Relaxed surfaces of CaCuB3As (I4/mmm)

Miller indices refer to the conventional cell with roughly a = 4.1 Å, c = 18.3 Å. A slab's termination, or an adsorbate's site, needn't be the most stable one. Unless it was free, the lattice is the bulk crystal's, which may come from another functional.

A (001) slab (8 As, 24 B, 8 Ca and 8 Cu atoms), relaxed in r2SCAN:
48
Lattice="5.8572 0 0 0 5.8572 0 0 0 33.2691" pbc="T T F"
Cu 4.393 1.464 8.23
Cu 4.393 4.393 8.23
As 2.7 0 8.751
As 0.229 2.929 8.751
Ca 0.063 0 10.21
Ca 2.866 2.929 10.21
B 2.932 0 10.827
B 5.854 2.929 10.827
B 2.055 0.876 12.073
B 3.805 0.875 12.066
B 0.874 2.052 12.073
B 4.981 2.053 12.066
B 0.874 3.805 12.073
B 4.981 3.804 12.066
B 2.055 4.981 12.073
B 3.805 4.982 12.066
B 2.931 0 13.289
B 5.854 2.929 13.289
Ca 0 0 14.015
Ca 2.929 2.929 14.015
As 2.928 0 15.322
As 0 2.929 15.322
Cu 1.464 1.464 16.636
Cu 4.393 1.464 16.633
Cu 1.464 4.393 16.636
Cu 4.393 4.393 16.633
As 0 0 17.947
As 2.929 2.929 17.947
Ca 2.928 0 19.254
Ca 0 2.929 19.254
B 0.003 0 19.98
B 2.926 2.929 19.98
B 0.877 0.875 21.203
B 4.983 0.876 21.196
B 2.052 2.053 21.203
B 3.802 2.052 21.196
B 2.052 3.804 21.203
B 3.802 3.805 21.196
B 0.877 4.982 21.203
B 4.983 4.981 21.196
B 0.004 0 22.442
B 2.925 2.929 22.442
Ca 2.992 0 23.06
Ca 5.794 2.929 23.06
As 5.628 0 24.518
As 3.157 2.929 24.518
Cu 1.464 1.464 25.039
Cu 1.464 4.393 25.039

A (001) slab (8 As, 24 B, 8 Ca and 8 Cu atoms), relaxed in r2SCAN with the first 24 atoms held:
48
Lattice="4.1417 0 0 0 8.2833 0 0 0 31.9538" pbc="T T F"
B 2.071 0.83 12.072
B 0.83 2.071 12.072
B 3.312 2.071 12.072
B 2.071 3.312 12.072
B 2.071 4.972 12.072
B 0.83 6.212 12.072
B 3.312 6.212 12.072
B 2.071 7.453 12.072
B 2.071 2.071 13.292
B 2.071 6.212 13.292
Ca 0 0 14.016
Ca 0 4.142 14.016
As 2.071 2.071 15.319
As 2.071 6.212 15.319
Cu 2.071 0 16.635
Cu 0 2.071 16.635
Cu 2.071 4.142 16.635
Cu 0 6.212 16.635
As 0 0 17.95
As 0 4.142 17.95
Ca 2.071 2.071 19.253
Ca 2.071 6.212 19.253
B 0 0 19.977
B 0 4.142 19.977
Cu 2.071 0 7.539
Cu 0 1.239 7.761
Cu 0 7.044 7.761
Cu 2.071 4.142 8.08
As 2.071 2.03 8.78
As 2.071 6.253 8.78
Ca 0 4.142 10.23
Ca 0 0 10.281
B 2.071 2.073 10.839
B 2.071 6.21 10.839
B 1.24 0 21.189
B 2.902 0 21.189
B 0 1.24 21.189
B 0 2.902 21.189
B 1.24 4.142 21.188
B 2.902 4.142 21.188
B 0 5.382 21.189
B 0 7.044 21.189
B 0 0 22.448
B 0 4.142 22.447
Ca 2.071 2.07 23.327
Ca 2.071 6.213 23.327
As 0 0 24.44
As 0 4.142 24.439
